Cubic SrSnCl6 from first principles

This crystal was modelled from SrSnF6 (Fm-3m; itself a constructed crystal) by replacing F by Cl.

We optimised the atoms and lattice with plane-wave HSE06 in our DFT code, keeping the symmetry. For comparison we relaxed it with r2SCAN (our DFT code) and the machine-learned potential SevenNet-0.

Computing times, on virtual CPUs of a shared AMD EPYC server
Method | k-points | One run
HSE06 (our DFT code) | 4×4×4 | 49 s on 2 CPUs
r2SCAN (our DFT code) | 4×4×4 | 22 s on 1 CPU
GLLB-SC (GPAW) | 4×4×4 | not given
DD-RSH-CAM (VASP) | 2×2×2 | not given
SevenNet-0 | n/a | under 1 s on 1 CPU
One run is the wall time to compute the 8-atom cell from scratch, at fixed geometry with those k-points, plus any analysis of its bands, orbitals and charges, which differs between methods. One run of DD-RSH-CAM (VASP) leaves out the run for its permittivity.

A machine-learned potential finds that this structure, once disturbed, distorts and gains at least 66 meV per atom.

The crystal is cubic (Fm-3m). Its primitive cell in JSON:
{"lattice_angstrom": [[0.0, 5.328, 5.328], [5.328, 0.0, 5.328], [5.328, 5.328, 0.0]], "species": ["Cl", "Cl", "Cl", "Cl", "Cl", "Cl", "Sr", "Sn"], "fractional": [[0.7286, 0.2714, 0.2714], [0.2714, 0.7286, 0.7286], [0.2714, 0.7286, 0.2714], [0.7286, 0.2714, 0.7286], [0.2714, 0.2714, 0.7286], [0.7286, 0.7286, 0.2714], [0.0, 0.0, 0.0], [0.5, 0.5, 0.5]]}

Sr has 6 Cl at 2.89 Å; Sn has 6 Cl at 2.44 Å.

Property | HSE06 | r2SCAN | SevenNet-0
Band gap (eV) | 3.52 | 2.69 | n/a
Formation energy (eV/atom) | −1.534 | −1.664 | −1.542
Volume per atom (Å³) | 37.81 | 37.67 | 39.04
Bulk modulus (GPa) | n/a | n/a | 19
Harmonic-mean electron mass (m_e) | n/a | 0.498 | n/a
Shear modulus (GPa) | n/a | n/a | 7

In HSE06 the gap is direct. The hybrid DD-RSH-CAM in the program VASP disagrees on the band gap, giving 5.98 eV. Local-orbital PBEsol in the program CP2K disagrees on the band gap, giving 1.63 eV.

At 0 K, HSE06 finds it unstable, with imaginary vibration at the zone centre (down to 44i cm⁻¹).